Relaxed structures from a DFT study of these cases:
- the reaction [C2H3O2]* + Hf(NMe2)4 → NMe2* + [C2H3O2]Hf(NMe2)3 (Hf(NMe2)4 = tetrakis(dimethylamido)hafnium) at a full inhibitor layer of acetic acid (bound by AcOH + OH* → C2H3O2* + H2O; 0.7 per nm²) on methylated amorphous SiO2 (a model of SiOCH), with 2.8 Si-CH3 and 1.4 OH per nm²
- the reaction O-H* + Hf(NMe2)4 → O-Hf(NMe2)3* + HNMe2 (Hf(NMe2)4 = tetrakis(dimethylamido)hafnium) at a full inhibitor layer of acetic acid (bound by AcOH + OH* → C2H3O2* + H2O; 0.7 per nm²) on methylated amorphous SiO2 (a model of SiOCH), with 2.8 Si-CH3 and 1.4 OH per nm²
- tetrakis(dimethylamido)hafnium adsorbed on a full inhibitor layer of acetic acid (bound by AcOH + OH* → C2H3O2* + H2O; 0.7 per nm²) on methylated amorphous SiO2 (a model of SiOCH), with 2.8 Si-CH3 and 1.4 OH per nm²

They can include metastable forms and reference structures, such as a clean host or a free molecule. Learned potentials proposed many of the starting structures, and made any amorphous part.

A slab (C14H46HfN4O57Si29), relaxed in r2SCAN+rVV10 with the first 34 atoms held:
151
Lattice="12.0481 0 0 -0.1842 12.0409 0 0 0 30" pbc="T T F"
H 6.495 8.504 6
H 1.397 2.37 6.221
H 5.891 4.253 6.189
H 11.44 11.547 6.236
O 0.269 11.591 6.618
O 0.771 2.226 6.933
O 8.161 3.645 7.092
H 10.633 4.226 7.212
Si 6.606 3.958 7.436
Si 6.571 8.685 7.449
Si 0.771 0.764 7.654
O 7.192 10.182 7.744
H 2.94 4.14 7.884
Si 9.444 3.98 8.027
O 5.941 2.668 8.148
O 7.549 7.546 8.092
O 5.076 8.57 8.086
O 2.237 0.405 8.21
O 6.488 5.182 8.481
O 9.145 0.083 8.704
O 11.695 0.874 8.784
O 9.067 5.368 8.81
O 3.884 10.753 8.875
O 9.703 2.679 8.951
Si 7.654 6.183 8.968
Si 7.948 10.878 9.001
Si 3.326 0.06 9.346
Si 10.2 1.178 9.301
Si 4.285 9.267 9.312
O 8.806 9.659 9.647
O 2.968 8.441 9.835
O 6.863 11.426 10.101
O 5.329 9.28 10.562
O 2.308 11.819 10.685
Si 3.01 4.294 9.332
O 2.999 5.888 9.478
O 4.476 1.163 9.661
Si 5.365 2.515 9.668
O 4.38 3.744 9.991
O 1.797 3.585 10.145
O 7.308 6.46 10.518
Si 2.847 7.026 10.584
O 6.543 2.636 10.801
O 10.324 1.085 10.906
Si 9.204 9.479 11.21
O 1.406 6.808 11.299
O 10.686 10.017 11.462
O 11.733 3.251 11.563
O 4.137 7.032 11.582
Si 1.307 3.309 11.666
O 9.02 7.967 11.721
Si 7.091 11.464 11.715
Si 10.477 2.32 11.94
O 9.051 3.145 11.89
Si 4.972 8.4 11.922
Si 7.578 2.414 12.031
Si 7.679 7.086 11.954
Si 2.008 0.294 12.135
O 7.928 0.848 12.057
O 8.182 10.354 12.096
O 1.978 1.93 12.22
O 0.312 11.832 12.289
O 6.413 7.959 12.518
O 1.695 4.58 12.626
O 5.867 11.264 12.75
Si 1.162 6.122 12.755
Si 11.454 10.601 12.755
O 3.993 9.237 12.89
O 8.016 5.957 13.033
O 2.766 11.604 13.223
O 0.297 9.353 13.254
O 10.773 1.795 13.436
O 11.704 6.119 13.365
O 7.057 2.768 13.526
H 9.236 3.879 13.711
O 1.935 7.164 13.754
O 10.396 11.211 13.853
Si 3.352 10.286 13.959
Si 1.139 8.485 14.333
Si 5.951 11.254 14.415
Si 10.268 0.653 14.455
O 9.208 4.259 14.599
Si 8.525 5.746 14.569
H 8.258 10.354 14.719
O 8.738 0.992 14.789
H 2.736 3.588 14.794
H 4.497 3.66 14.791
H 7.01 9.117 14.755
O 6.198 0.742 14.926
Si 7.355 1.874 14.894
Si 11.315 6.487 14.944
O 2.261 9.502 14.879
O 9.72 6.79 14.969
O 4.521 10.721 14.961
H 3.55 5.133 15.093
C 7.253 10.135 15.068
O 1.024 0.278 15.231
C 3.597 4.057 15.289
H 6.256 5.415 15.422
O 0.046 7.885 15.364
C 7.121 6.01 15.718
H 6.838 7.064 15.67
H 11.47 4.199 15.836
O 10.996 0.728 15.943
C 0.233 0.349 16.139
H 0.933 5.108 16.064
C 11.889 5.172 16.093
H 3.783 7.832 16.076
H 7.238 10.167 16.161
H 2.745 1.864 16.511
C 7.264 2.773 16.487
H 4.505 1.865 16.613
H 6.364 3.386 16.573
H 8.139 3.391 16.67
N 3.596 3.792 16.711
H 7.365 5.779 16.757
H 4.904 6.738 16.895
C 3.601 2.365 16.986
H 11.609 5.413 17.121
C 4.124 7.493 17.062
H 7.211 2.009 17.267
H 1.588 8.389 17.411
C 0.516 0.005 17.563
H 4.612 8.347 17.558
H 1.404 11.972 17.725
H -0.131 11.078 17.774
N 3.054 6.934 17.867
H 3.535 2.176 18.066
H 1.002 3.151 18.109
H 0.065 0.734 18.234
Hf 3.47 5.017 18.335
C 2.068 7.907 18.272
H 1.289 7.425 18.865
H 2.52 8.706 18.881
H 5.561 2.991 19.22
C 0.94 3.397 19.172
H 7.03 3.97 19.281
H 11.985 3.812 19.36
N 5.213 5.055 19.414
N 1.982 4.324 19.545
H 6.814 6.429 19.618
H 1.008 2.456 19.744
C 6.007 3.877 19.68
H 5.191 7.116 19.805
C 5.802 6.234 20.009
H 6.097 3.681 20.76
C 1.921 4.663 20.952
H 5.897 6.135 21.102
H 0.965 5.143 21.21
H 2.724 5.354 21.218
H 2.023 3.774 21.593

A slab (C14H46HfN4O57Si29), relaxed in r2SCAN+rVV10 with the first 34 atoms held:
151
Lattice="12.0481 0 0 -0.1842 12.0409 0 0 0 30" pbc="T T F"
H 6.495 8.504 6
H 1.397 2.37 6.221
H 5.891 4.253 6.189
H 11.44 11.547 6.236
O 0.269 11.591 6.618
O 0.771 2.226 6.933
O 8.161 3.645 7.092
H 10.633 4.226 7.212
Si 6.606 3.958 7.436
Si 6.571 8.685 7.449
Si 0.771 0.764 7.654
O 7.192 10.182 7.744
H 2.94 4.14 7.884
Si 9.444 3.98 8.027
O 5.941 2.668 8.148
O 7.549 7.546 8.092
O 5.076 8.57 8.086
O 2.237 0.405 8.21
O 6.488 5.182 8.481
O 9.145 0.083 8.704
O 11.695 0.874 8.784
O 9.067 5.368 8.81
O 3.884 10.753 8.875
O 9.703 2.679 8.951
Si 7.654 6.183 8.968
Si 7.948 10.878 9.001
Si 3.326 0.06 9.346
Si 10.2 1.178 9.301
Si 4.285 9.267 9.312
O 8.806 9.659 9.647
O 2.968 8.441 9.835
O 6.863 11.426 10.101
O 5.329 9.28 10.562
O 2.308 11.819 10.685
Si 3.016 4.298 9.331
O 3.006 5.892 9.475
O 4.472 1.164 9.661
Si 5.366 2.514 9.67
O 4.385 3.746 9.99
O 1.801 3.592 10.142
O 7.309 6.463 10.517
Si 2.847 7.026 10.584
O 6.533 2.619 10.815
O 10.326 1.087 10.903
Si 9.204 9.478 11.21
O 1.404 6.807 11.294
O 11.725 3.266 11.535
O 10.682 10.034 11.465
O 4.134 7.034 11.585
Si 1.298 3.319 11.66
O 9.022 7.966 11.721
Si 7.094 11.461 11.715
Si 10.466 2.34 11.917
O 9.037 3.155 11.863
Si 4.968 8.403 11.92
Si 7.578 2.406 12.04
Si 7.676 7.089 11.956
Si 2.012 0.301 12.133
O 7.937 0.84 12.068
O 8.183 10.35 12.097
O 1.964 1.934 12.21
O 0.321 11.833 12.338
O 6.41 7.967 12.516
O 1.683 4.583 12.628
O 5.867 11.25 12.743
Si 1.153 6.128 12.754
Si 11.441 10.601 12.769
O 3.973 9.249 12.871
O 8.001 5.963 13.041
O 0.266 9.344 13.273
O 2.751 11.628 13.255
O 10.76 1.82 13.407
O 11.694 6.134 13.355
O 7.087 2.747 13.547
H 9.216 3.892 13.732
O 1.929 7.171 13.749
O 10.406 11.232 13.874
Si 3.351 10.287 13.956
Si 1.129 8.48 14.344
Si 5.967 11.224 14.409
Si 10.322 0.694 14.47
O 9.177 4.272 14.62
Si 8.5 5.763 14.583
H 7.054 9.081 14.689
H 8.272 10.347 14.741
H 4.508 3.51 14.786
O 6.253 0.702 14.924
O 8.796 1 14.865
Si 7.386 1.857 14.921
H 2.751 3.595 14.887
Si 11.301 6.478 14.941
O 2.244 9.519 14.869
O 9.708 6.803 14.963
C 7.262 10.09 15.049
O 4.53 10.708 14.952
H 3.722 5.047 15.188
C 3.677 3.965 15.352
O 0.049 7.866 15.381
H 6.258 5.369 15.5
C 7.098 6.023 15.737
H 6.749 7.055 15.656
O 11.3 0.925 15.76
H 11.414 4.176 15.808
H 0.896 5.038 16.043
C 11.854 5.139 16.065
H 4.144 7.716 16.069
H 7.209 10.078 16.141
H 10.736 10.307 16.349
H 4.396 1.649 16.448
C 7.222 2.753 16.504
H 2.639 1.827 16.613
H 6.267 3.283 16.565
H 2.706 6.809 16.562
H 8.038 3.442 16.701
N 3.734 3.643 16.76
H 7.381 5.857 16.778
C 11.536 0.236 16.917
C 3.517 7.452 16.936
C 3.607 2.208 16.97
H 9.451 11.3 17.026
H 11.585 5.38 17.096
C 10.511 11.051 17.118
H 7.21 1.992 17.289
H 3.05 8.381 17.295
O 0.321 0.633 17.678
H 6 7.981 17.807
H 3.682 1.964 18.035
N 4.267 6.78 17.975
H 10.713 10.629 18.098
Hf 3.654 4.889 18.391
C 5.275 7.632 18.559
H 1.465 2.864 18.745
H -0.005 3.827 18.691
H 6.466 4.5 18.693
H 4.832 8.529 19.016
N 1.763 4.918 19.134
C 0.959 3.714 19.21
H 0.129 6.267 19.196
H 5.826 7.096 19.335
H 1.704 6.955 19.634
H 6.593 3.039 19.682
C 6.211 4.072 19.67
C 1.083 6.058 19.707
N 4.784 4.133 19.9
H 0.736 3.444 20.253
H 6.772 4.638 20.43
H 0.846 5.898 20.769
C 4.41 3.569 21.176
H 4.694 2.508 21.252
H 3.331 3.643 21.318
H 4.9 4.094 22.009

A slab (C14H46HfN4O57Si29), relaxed in r2SCAN+rVV10 with the first 34 atoms held:
151
Lattice="12.0481 0 0 -0.1842 12.0409 0 0 0 30" pbc="T T F"
H 6.495 8.504 6
H 1.397 2.37 6.221
H 5.891 4.253 6.189
H 11.44 11.547 6.236
O 0.269 11.591 6.618
O 0.771 2.226 6.933
O 8.161 3.645 7.092
H 10.633 4.226 7.212
Si 6.606 3.958 7.436
Si 6.571 8.685 7.449
Si 0.771 0.764 7.654
O 7.192 10.182 7.744
H 2.94 4.14 7.884
Si 9.444 3.98 8.027
O 5.941 2.668 8.148
O 7.549 7.546 8.092
O 5.076 8.57 8.086
O 2.237 0.405 8.21
O 6.488 5.182 8.481
O 9.145 0.083 8.704
O 11.695 0.874 8.784
O 9.067 5.368 8.81
O 3.884 10.753 8.875
O 9.703 2.679 8.951
Si 7.654 6.183 8.968
Si 7.948 10.878 9.001
Si 3.326 0.06 9.346
Si 10.2 1.178 9.301
Si 4.285 9.267 9.312
O 8.806 9.659 9.647
O 2.968 8.441 9.835
O 6.863 11.426 10.101
O 5.329 9.28 10.562
O 2.308 11.819 10.685
Si 3.011 4.295 9.332
O 2.998 5.889 9.478
O 4.476 1.163 9.661
Si 5.365 2.516 9.667
O 4.381 3.745 9.991
O 1.798 3.584 10.145
O 7.31 6.459 10.517
Si 2.847 7.026 10.585
O 6.543 2.637 10.801
O 10.324 1.086 10.906
Si 9.204 9.479 11.21
O 1.406 6.809 11.302
O 10.685 10.019 11.464
O 11.733 3.253 11.559
O 4.137 7.032 11.583
Si 1.307 3.308 11.667
O 9.021 7.968 11.72
Si 7.091 11.464 11.714
Si 10.477 2.322 11.937
O 9.05 3.147 11.889
Si 4.973 8.4 11.922
Si 7.577 2.415 12.031
Si 7.681 7.086 11.953
Si 2.008 0.292 12.136
O 7.926 0.849 12.058
O 8.182 10.355 12.095
O 1.976 1.928 12.222
O 0.311 11.829 12.286
O 6.415 7.957 12.518
O 1.697 4.578 12.629
O 5.867 11.261 12.749
Si 1.162 6.12 12.757
Si 11.451 10.601 12.759
O 3.992 9.235 12.893
O 8.022 5.954 13.03
O 2.767 11.602 13.223
O 0.29 9.35 13.259
O 10.776 1.798 13.433
O 11.704 6.117 13.366
O 7.056 2.77 13.527
H 9.238 3.878 13.708
O 1.933 7.163 13.757
O 10.395 11.216 13.857
Si 3.351 10.284 13.961
Si 1.135 8.484 14.337
Si 5.951 11.252 14.414
Si 10.271 0.66 14.456
O 9.209 4.256 14.597
Si 8.524 5.741 14.566
H 8.259 10.361 14.718
O 8.74 0.995 14.788
H 4.444 3.581 14.813
H 7.02 9.116 14.758
O 6.199 0.741 14.919
Si 7.354 1.874 14.893
H 2.684 3.542 14.892
Si 11.313 6.479 14.945
O 2.26 9.5 14.879
O 9.718 6.785 14.972
O 4.521 10.721 14.963
C 7.255 10.136 15.068
O 1.013 0.234 15.219
H 3.539 5.071 15.153
C 3.575 3.996 15.35
H 6.254 5.396 15.388
O 0.045 7.875 15.368
C 7.11 5.996 15.704
H 6.818 7.048 15.659
H 11.499 4.179 15.806
O 11.005 0.753 15.941
H 3.616 7.637 15.981
C 0.238 0.359 16.135
H 0.928 5.127 16.101
C 11.882 5.159 16.091
H 7.242 10.171 16.161
C 7.259 2.766 16.488
H 2.728 1.826 16.579
H 4.49 1.781 16.609
H 6.351 3.365 16.582
H 8.127 3.394 16.674
H 7.336 5.758 16.745
N 3.632 3.727 16.772
H 4.853 6.678 16.796
C 3.615 2.296 17.029
C 4.046 7.406 16.964
H 11.558 5.377 17.112
H 7.218 1.996 17.263
H 4.521 8.323 17.346
H 1.486 8.192 17.45
C 0.542 0.087 17.57
H 1.41 11.89 17.689
N 3.073 6.867 17.896
H 11.792 11.289 17.907
H 3.588 2.091 18.106
H 0.27 0.948 18.181
H 1.062 3.377 18.267
C 2.067 7.818 18.303
Hf 3.611 4.989 18.386
H 2.518 8.691 18.8
H 1.374 7.35 19.004
H 7.165 3.907 19.226
H 5.645 3.012 19.333
N 5.416 5.103 19.346
H 7.095 6.396 19.318
C 1.118 3.479 19.355
H 5.522 7.19 19.527
C 6.163 3.911 19.683
H 0.183 3.951 19.694
N 2.281 4.247 19.739
H 1.141 2.466 19.789
C 6.1 6.299 19.783
H 6.301 3.811 20.771
H 6.258 6.303 20.873
C 2.401 4.349 21.179
H 3.3 4.908 21.449
H 1.536 4.863 21.622
H 2.466 3.357 21.653

A slab (C14H46HfN4O57Si29), relaxed in r2SCAN+rVV10 with the first 34 atoms held:
151
Lattice="12.0481 0 0 -0.1842 12.0409 0 0 0 30" pbc="T T F"
H 6.495 8.504 6
H 1.397 2.37 6.221
H 5.891 4.253 6.189
H 11.44 11.547 6.235
O 0.269 11.591 6.618
O 0.771 2.226 6.933
O 8.161 3.645 7.092
H 10.633 4.226 7.212
Si 6.606 3.958 7.436
Si 6.571 8.685 7.449
Si 0.771 0.764 7.654
O 7.192 10.182 7.744
H 2.94 4.14 7.884
Si 9.444 3.98 8.027
O 5.941 2.668 8.148
O 7.549 7.546 8.092
O 5.076 8.57 8.086
O 2.237 0.405 8.21
O 6.488 5.182 8.481
O 9.145 0.083 8.704
O 11.695 0.874 8.784
O 9.067 5.368 8.81
O 3.884 10.753 8.875
O 9.703 2.679 8.951
Si 7.654 6.183 8.968
Si 7.948 10.878 9.001
Si 3.326 0.06 9.346
Si 10.2 1.178 9.301
Si 4.285 9.267 9.312
O 8.806 9.659 9.647
O 2.968 8.441 9.835
O 6.863 11.426 10.101
O 5.329 9.28 10.562
O 2.308 11.819 10.685
Si 3.032 4.287 9.322
O 3.058 5.883 9.452
O 4.473 1.159 9.662
Si 5.367 2.508 9.66
O 4.391 3.738 9.996
O 1.819 3.559 10.117
O 7.317 6.363 10.55
Si 2.865 7.015 10.554
O 6.552 2.625 10.765
O 10.36 1.103 10.903
O 1.398 6.76 11.204
Si 9.183 9.466 11.207
O 11.761 3.285 11.54
O 10.668 9.97 11.525
Si 1.33 3.292 11.639
O 4.119 7.046 11.593
O 9.002 7.934 11.617
O 9.065 3.204 11.715
Si 7.101 11.5 11.728
Si 10.467 2.391 11.888
Si 4.985 8.397 11.928
O 7.962 0.884 12.034
Si 7.631 2.464 11.958
Si 7.694 7.041 11.967
Si 1.96 0.262 12.121
O 8.161 10.35 12.094
O 1.947 1.895 12.215
O 0.268 11.8 12.315
O 6.424 7.936 12.497
O 1.785 4.557 12.58
Si 1.189 6.079 12.66
Si 11.39 10.594 12.822
O 5.906 11.347 12.818
O 4.053 9.254 12.934
O 8.108 6.086 13.203
O 2.636 11.534 13.247
O 11.736 5.996 13.27
O 10.702 1.885 13.401
O 7.145 2.881 13.44
O 0.183 9.363 13.452
O 1.919 7.168 13.637
H 10.102 8.355 13.875
O 10.341 11.289 13.866
H 8.506 9.074 14.008
Si 3.317 10.255 13.979
Si 10.225 0.743 14.428
Si 1.101 8.387 14.373
C 9.203 8.399 14.488
Si 5.861 11.456 14.486
H 5.588 5.386 14.635
H 3.915 5.971 14.682
Si 8.595 6.672 14.675
O 8.697 1.052 14.801
Si 7.361 2.022 14.824
O 6.115 0.983 14.906
Si 11.534 6.074 14.917
O 2.264 9.397 14.897
O 4.407 10.901 14.954
H 4.276 4.297 15.128
C 4.652 5.332 15.19
O 9.955 5.881 15.206
H 8.097 10.654 15.287
O 0.094 7.57 15.373
H 6.835 9.401 15.385
H -0.012 3.758 15.488
H 1.464 4.734 15.516
H 9.486 8.829 15.451
C 7.046 10.468 15.472
O 11.214 0.995 15.743
C 0.403 4.729 15.771
O 7.479 6.47 15.793
H 8.34 3.809 16.139
C 7.472 3.155 16.25
H 6.581 3.783 16.314
H 6.842 10.75 16.51
N 4.85 5.742 16.564
H 4.375 8.464 16.591
C 11.175 0.182 16.822
H 0.324 4.832 16.856
H 2.839 6.323 16.884
O 10.17 11.347 16.94
H 7.571 2.596 17.182
H 9.102 6.903 17.174
H 1.179 0.306 17.335
H 3.206 4.647 17.334
C 3.614 5.67 17.317
H 4.798 9.987 17.376
Hf 6.469 6.481 17.558
C 4.593 8.924 17.556
C 0.211 0.502 17.801
H 8.582 9.133 17.818
H 0.188 1.564 18.048
H 5.353 3.607 18.221
N 8.874 7.071 18.15
N 5.711 8.265 18.205
H 10.262 8.694 18.186
H 3.681 8.869 18.171
H 3.768 5.983 18.355
C 9.214 8.479 18.418
H 9.483 5.129 18.674
H 10.801 6.335 18.674
H -0.083 11.937 18.694
C 9.744 6.161 18.909
N 6.469 5.138 19.133
C 5.801 3.854 19.183
H 6.35 9.964 19.295
H 6.495 3.042 19.454
H 9.039 8.699 19.472
C 6.023 8.923 19.453
H 5.001 3.85 19.941
H 9.603 6.318 19.977
H 6.823 8.409 19.989
H 5.149 8.958 20.122
C 6.974 5.47 20.447
H 7.45 6.453 20.455
H 7.718 4.74 20.805
H 6.165 5.496 21.195

A slab (C12H39HfN3O57Si29), relaxed in r2SCAN+rVV10 with the first 34 atoms held:
141
Lattice="12.0481 0 0 -0.1842 12.0409 0 0 0 30" pbc="T T F"
H 6.495 8.504 6
H 1.397 2.37 6.221
H 5.891 4.253 6.189
H 11.44 11.547 6.235
O 0.269 11.591 6.618
O 0.771 2.226 6.933
O 8.161 3.645 7.092
H 10.633 4.226 7.212
Si 6.606 3.958 7.436
Si 6.571 8.685 7.449
Si 0.771 0.764 7.654
O 7.192 10.182 7.744
H 2.94 4.14 7.884
Si 9.444 3.98 8.027
O 5.941 2.668 8.148
O 7.549 7.546 8.092
O 5.076 8.57 8.086
O 2.237 0.405 8.21
O 6.488 5.182 8.481
O 9.145 0.083 8.704
O 11.695 0.874 8.784
O 9.067 5.368 8.81
O 3.884 10.753 8.875
O 9.703 2.679 8.951
Si 7.654 6.183 8.968
Si 7.948 10.878 9.001
Si 3.326 0.06 9.346
Si 10.2 1.178 9.301
Si 4.285 9.267 9.312
O 8.806 9.659 9.647
O 2.968 8.441 9.835
O 6.863 11.426 10.101
O 5.329 9.28 10.562
O 2.308 11.819 10.685
Si 3.029 4.285 9.321
O 3.051 5.881 9.447
O 4.473 1.16 9.662
Si 5.367 2.51 9.661
O 4.39 3.739 9.996
O 1.819 3.552 10.116
O 7.319 6.366 10.549
Si 2.864 7.012 10.55
O 6.55 2.63 10.768
O 10.351 1.099 10.904
O 1.398 6.757 11.202
Si 9.188 9.472 11.207
O 11.76 3.274 11.541
O 10.671 9.977 11.53
Si 1.331 3.283 11.639
O 4.124 7.038 11.584
O 9.006 7.94 11.614
O 9.061 3.198 11.725
Si 7.096 11.496 11.728
Si 10.464 2.384 11.893
Si 4.984 8.392 11.923
O 7.942 0.884 12.048
Si 7.623 2.466 11.967
Si 7.698 7.048 11.963
Si 1.964 0.255 12.125
O 8.166 10.355 12.093
O 1.952 1.889 12.218
O 0.274 11.795 12.324
O 6.424 7.936 12.496
O 1.788 4.55 12.577
Si 1.189 6.072 12.656
Si 11.39 10.593 12.833
O 5.895 11.318 12.807
O 4.04 9.238 12.926
O 8.122 6.099 13.198
O 2.644 11.525 13.249
O 11.738 5.984 13.267
O 10.704 1.879 13.405
O 7.132 2.89 13.449
O 0.179 9.354 13.457
O 1.924 7.157 13.633
H 10.134 8.381 13.899
O 10.344 11.293 13.878
H 8.53 9.089 14.006
Si 3.314 10.238 13.978
Si 10.217 0.746 14.439
Si 1.097 8.371 14.372
C 9.224 8.417 14.495
Si 5.858 11.431 14.474
Si 8.623 6.693 14.662
O 8.686 1.066 14.8
Si 7.335 2.008 14.822
H 5.158 4.95 14.789
O 6.095 0.963 14.874
H 3.497 5.544 14.86
Si 11.525 6.054 14.914
O 2.26 9.382 14.896
O 4.412 10.864 14.957
O 9.945 5.868 15.189
H 8.104 10.658 15.271
C 4.253 4.963 15.403
O 0.101 7.542 15.369
H 6.855 9.398 15.393
H 11.963 3.727 15.455
H 3.888 3.927 15.483
H 1.417 4.656 15.542
H 9.481 8.834 15.47
C 7.056 10.468 15.462
O 7.45 6.5 15.736
O 11.185 1.014 15.767
C 0.351 4.68 15.767
H 8.131 3.874 16.191
C 7.376 3.093 16.293
H 6.404 3.565 16.454
H 6.861 10.761 16.499
N 4.527 5.537 16.708
H 0.236 4.768 16.85
C 11.07 0.23 16.865
H 4.058 8.449 16.899
O 10.061 11.394 16.941
H 2.556 6.198 17.112
H 7.609 2.504 17.183
Hf 6.26 6.383 17.293
H 4.826 9.952 17.402
H 1.027 0.389 17.537
C 3.358 5.592 17.56
C 4.585 8.932 17.726
H 2.946 4.59 17.753
C 0.023 0.584 17.917
H 12.017 1.651 18.136
N 5.77 8.185 18.1
H 9.006 6.194 18.231
H 3.605 6.044 18.527
H 3.881 9.014 18.571
H 9.106 4.513 18.764
N 7.16 5.35 18.789
H 6.861 9.838 18.85
H 11.707 12.04 18.813
C 8.594 5.472 18.945
C 6.5 8.846 19.161
H 7.023 3.38 19.545
H 5.511 4.301 19.545
H 7.369 8.256 19.461
C 6.591 4.382 19.695
H 8.87 5.809 19.955
H 5.872 8.992 20.053
H 6.766 4.657 20.745

A slab (C6H22O57Si29), relaxed in r2SCAN+rVV10 with the first 34 atoms held:
114
Lattice="12.0481 0 0 -0.1842 12.0409 0 0 0 25" pbc="T T F"
H 6.495 8.504 6
H 1.397 2.37 6.221
H 5.891 4.253 6.189
H 11.44 11.547 6.235
O 0.269 11.591 6.618
O 0.771 2.226 6.933
O 8.161 3.645 7.092
H 10.633 4.226 7.212
Si 6.606 3.958 7.436
Si 6.571 8.685 7.449
Si 0.771 0.764 7.654
O 7.192 10.182 7.744
H 2.94 4.14 7.884
Si 9.444 3.98 8.027
O 5.941 2.668 8.148
O 7.549 7.546 8.092
O 5.076 8.57 8.086
O 2.237 0.405 8.21
O 6.488 5.182 8.481
O 9.145 0.083 8.704
O 11.695 0.874 8.784
O 9.067 5.368 8.81
O 3.884 10.753 8.875
O 9.703 2.679 8.951
Si 7.654 6.183 8.968
Si 7.948 10.878 9.001
Si 3.326 0.06 9.347
Si 10.2 1.178 9.301
Si 4.285 9.267 9.312
O 8.806 9.659 9.647
O 2.968 8.441 9.835
O 6.863 11.426 10.101
O 5.329 9.28 10.562
O 2.308 11.819 10.685
Si 3.015 4.296 9.331
O 3.008 5.891 9.467
O 4.474 1.164 9.66
Si 5.365 2.514 9.667
O 4.386 3.746 9.99
O 1.806 3.592 10.154
O 7.305 6.457 10.516
Si 2.849 7.023 10.578
O 6.541 2.626 10.801
O 10.323 1.091 10.905
Si 9.199 9.48 11.215
O 1.407 6.789 11.288
O 11.731 3.262 11.547
O 10.672 10.023 11.501
O 4.137 7.029 11.577
Si 1.306 3.307 11.671
O 9.017 7.965 11.717
Si 7.087 11.466 11.715
Si 10.471 2.338 11.925
O 9.041 3.154 11.881
Si 7.675 7.087 11.95
Si 4.969 8.397 11.919
Si 7.576 2.411 12.031
Si 2.002 0.283 12.137
O 7.933 0.846 12.064
O 8.168 10.348 12.098
O 1.964 1.921 12.221
O 0.306 11.822 12.298
O 6.41 7.958 12.516
O 1.689 4.571 12.646
Si 1.157 6.117 12.749
O 5.857 11.274 12.743
Si 11.441 10.608 12.796
O 3.99 9.232 12.887
O 8.009 5.96 13.033
O 2.755 11.586 13.225
O 0.264 9.355 13.314
O 10.767 1.822 13.422
O 11.695 6.117 13.353
O 7.054 2.764 13.527
H 9.197 3.885 13.741
O 1.924 7.163 13.742
O 10.394 11.245 13.893
Si 3.349 10.271 13.963
Si 1.135 8.471 14.359
Si 5.947 11.253 14.408
Si 10.276 0.698 14.466
O 9.151 4.267 14.628
Si 8.498 5.767 14.575
H 7.06 9.13 14.678
H 8.267 10.403 14.743
O 8.745 1.016 14.817
O 6.201 0.736 14.929
Si 7.347 1.875 14.898
Si 11.305 6.466 14.934
O 2.274 9.475 14.891
O 9.714 6.79 14.968
C 7.259 10.137 15.047
O 4.522 10.715 14.957
O 1.022 0.249 15.228
H 6.221 5.478 15.423
O 0.066 7.831 15.395
H 11.406 4.146 15.735
C 7.092 6.065 15.718
H 6.814 7.12 15.67
O 11.046 0.925 15.919
H 0.882 5.016 16.024
C 11.84 5.097 16.044
C 0.318 0.691 16.1
H 7.207 10.119 16.139
C 7.215 2.782 16.486
H 6.321 3.404 16.514
H 8.085 3.395 16.7
H 7.339 5.834 16.754
H 11.542 5.299 17.075
H 7.113 2.027 17.27
C 0.776 1.068 17.472
H 1.782 0.697 17.639
H 0.768 2.157 17.552
H 0.085 0.684 18.222
